Relaxed structures from a DFT study of one Mg atom on free-standing graphene with a divacancy rebuilt as three pentagons and three heptagons

They can include metastable forms and reference structures, such as a clean host or a free molecule. Learned potentials proposed many of the starting structures, and made any amorphous part.

A slab (C70Mg, net moment 0.9 μB), relaxed in r2SCAN+rVV10:
71
Lattice="14.7285 0 0 -7.3642 12.7552 0 0 0 14" pbc="T T F"
C 7.334 12.706 6.048
C 3.737 0.674 6.11
C 6.196 0.687 6.104
C 8.689 0.69 6.098
C 11.231 0.699 6.099
C 2.414 1.186 6.088
C 13.955 1.258 6.098
C 4.951 1.387 6.103
C 7.43 1.393 6.099
C 9.936 1.398 6.1
C 12.451 1.48 6.106
C -0.183 2.686 6.085
C 2.358 2.651 6.058
C 4.896 2.787 6.087
C 7.376 2.813 6.095
C 9.832 2.826 6.103
C 12.236 2.879 6.106
C 1.113 3.369 6.056
C 3.607 3.415 6.071
C 6.125 3.508 6.086
C 8.593 3.533 6.097
C -1.288 3.576 6.106
C 11.015 3.577 6.106
C 1.151 4.833 6.069
C 3.617 4.849 6.063
C 6.111 4.923 6.076
C -1.278 4.983 6.099
C 8.569 4.962 6.092
C 10.999 5.005 6.103
C -0.038 5.635 6.083
C 2.388 5.559 6.062
C 4.854 5.585 6.066
C -2.506 5.711 6.101
C 7.336 5.657 6.081
C 9.77 5.721 6.096
C 2.407 6.998 6.065
C 4.858 7.005 6.063
C -2.512 7.133 6.097
C -0.027 7.061 6.083
C 7.33 7.085 6.075
C 9.75 7.162 6.093
C 3.635 7.712 6.063
C 6.087 7.736 6.065
C -1.255 7.796 6.092
C 1.205 7.756 6.075
C -3.75 7.871 6.096
C 8.513 7.889 6.083
C 3.653 9.141 6.065
C 6.079 9.139 6.061
C -1.24 9.21 6.096
C 1.228 9.184 6.08
C -3.761 9.305 6.1
C 8.468 9.361 6.082
C 4.872 9.836 6.061
C -2.472 9.93 6.103
C 0.009 9.904 6.092
C 2.468 9.892 6.075
C 7.181 10.026 6.066
C -5.014 10.078 6.099
C 5.089 11.234 6.066
C -2.413 11.329 6.108
C 0.067 11.324 6.098
C 2.572 11.319 6.083
C 6.602 11.439 6.061
C -4.947 11.525 6.107
C -3.628 12.038 6.109
C -1.168 12.03 6.106
C 1.325 12.026 6.094
C 3.869 12.016 6.082
C -5.891 12.716 6.098
Mg 0.797 1.387 7.952

A slab (C70Mg, net moment 0.7 μB), relaxed in r2SCAN+rVV10:
71
Lattice="14.7285 0 0 -7.3642 12.7552 0 0 0 14" pbc="T T F"
C 1.492 0.047 6.108
C -0.01 0.053 6.053
C 3.757 0.713 6.111
C 6.217 0.723 6.105
C 8.71 0.727 6.097
C 11.256 0.738 6.092
C 2.435 1.227 6.11
C -0.737 1.322 6.071
C 4.971 1.423 6.106
C 7.451 1.43 6.1
C 9.956 1.436 6.095
C 12.472 1.523 6.083
C -0.163 2.724 6.083
C 2.371 2.68 6.1
C 4.913 2.823 6.099
C 7.395 2.848 6.097
C 9.853 2.863 6.095
C 12.256 2.918 6.09
C 1.127 3.394 6.09
C 3.623 3.449 6.096
C 6.143 3.543 6.096
C -1.265 3.615 6.09
C 8.611 3.57 6.096
C 11.036 3.614 6.095
C 1.172 4.865 6.091
C 3.636 4.882 6.091
C -1.256 5.018 6.094
C 6.13 4.958 6.093
C 8.589 4.997 6.093
C 11.02 5.04 6.095
C 2.407 5.592 6.091
C 4.873 5.621 6.091
C -2.485 5.748 6.095
C -0.014 5.669 6.093
C 7.356 5.692 6.092
C 9.79 5.755 6.092
C 2.429 7.034 6.092
C 4.88 7.042 6.095
C -0.005 7.094 6.093
C 7.349 7.118 6.092
C -2.489 7.167 6.092
C 9.774 7.194 6.086
C 3.656 7.749 6.095
C -1.232 7.83 6.093
C 1.227 7.792 6.093
C 6.108 7.771 6.1
C -3.726 7.904 6.086
C 8.536 7.919 6.083
C -1.215 9.245 6.095
C 1.251 9.22 6.095
C 3.673 9.177 6.098
C 6.099 9.178 6.109
C -3.733 9.336 6.083
C 8.498 9.384 6.066
C 0.033 9.941 6.097
C 2.49 9.928 6.096
C 4.895 9.877 6.102
C -2.447 9.966 6.096
C -4.985 10.105 6.065
C 7.205 10.065 6.097
C 5.109 11.274 6.105
C -2.391 11.366 6.109
C 0.089 11.359 6.098
C 2.596 11.358 6.097
C 6.61 11.501 6.104
C -4.924 11.562 6.102
C -3.605 12.078 6.119
C -1.147 12.066 6.105
C 1.346 12.064 6.097
C 3.887 12.056 6.1
Mg 8.153 11.377 7.947
